Relaxed surfaces of Rh3Te8Co2Ga2 (P-3m1)

Miller indices refer to the conventional cell with roughly a = 4.0 Å, c = 24.6 Å. A slab's termination, or an adsorbate's site, needn't be the most stable one. Unless it was free, the lattice is the bulk crystal's, which may come from another functional.

A (0001) slab (8 Co, 8 Ga, 12 Rh and 32 Te atoms), relaxed in r2SCAN+rVV10:
60
Lattice="7.063 0 0 0 8.1613 0 0 0 35.5215" pbc="T T F"
Te 4.689 0.001 7.178
Te 1.157 2.04 7.178
Te 4.689 4.081 7.178
Te 1.157 6.12 7.178
Ga 2.334 -0.001 8.426
Ga 5.865 2.041 8.426
Ga 2.334 4.08 8.426
Ga 5.865 6.122 8.426
Te 5.895 2.043 11.071
Te 2.363 4.078 11.071
Te 5.895 6.124 11.071
Te 2.363 8.158 11.071
Rh 0.009 0.002 12.295
Rh 3.541 2.038 12.295
Rh 0.009 4.083 12.295
Rh 3.541 6.119 12.295
Te 4.725 0.008 13.717
Te 1.193 2.033 13.717
Te 4.725 4.088 13.717
Te 1.193 6.113 13.717
Co 3.551 2.073 15.042
Co 0.02 4.048 15.042
Co 3.551 6.154 15.042
Co 0.02 8.128 15.042
Te 2.355 0.01 16.41
Te 5.887 2.03 16.41
Te 2.355 4.091 16.41
Te 5.887 6.111 16.41
Rh 3.532 2.048 17.761
Rh 0 4.073 17.761
Rh 3.532 6.128 17.761
Rh 0 8.154 17.761
Te 4.708 0.01 19.111
Te 1.176 2.03 19.111
Te 4.708 4.091 19.111
Te 1.176 6.111 19.111
Co 3.512 2.073 20.479
Co 7.043 4.048 20.479
Co 3.512 6.154 20.479
Co 7.043 8.128 20.479
Te 2.338 0.008 21.804
Te 5.87 2.033 21.804
Te 2.338 4.088 21.804
Te 5.87 6.113 21.804
Rh 7.054 0.002 23.226
Rh 3.522 2.038 23.226
Rh 7.054 4.083 23.226
Rh 3.522 6.119 23.226
Te 1.168 2.043 24.45
Te 4.7 4.078 24.45
Te 1.168 6.124 24.45
Te 4.7 8.158 24.45
Ga 4.729 -0.001 27.096
Ga 1.198 2.041 27.096
Ga 4.729 4.08 27.096
Ga 1.198 6.122 27.096
Te 2.374 0.001 28.343
Te 5.906 2.04 28.343
Te 2.374 4.081 28.343
Te 5.906 6.12 28.343
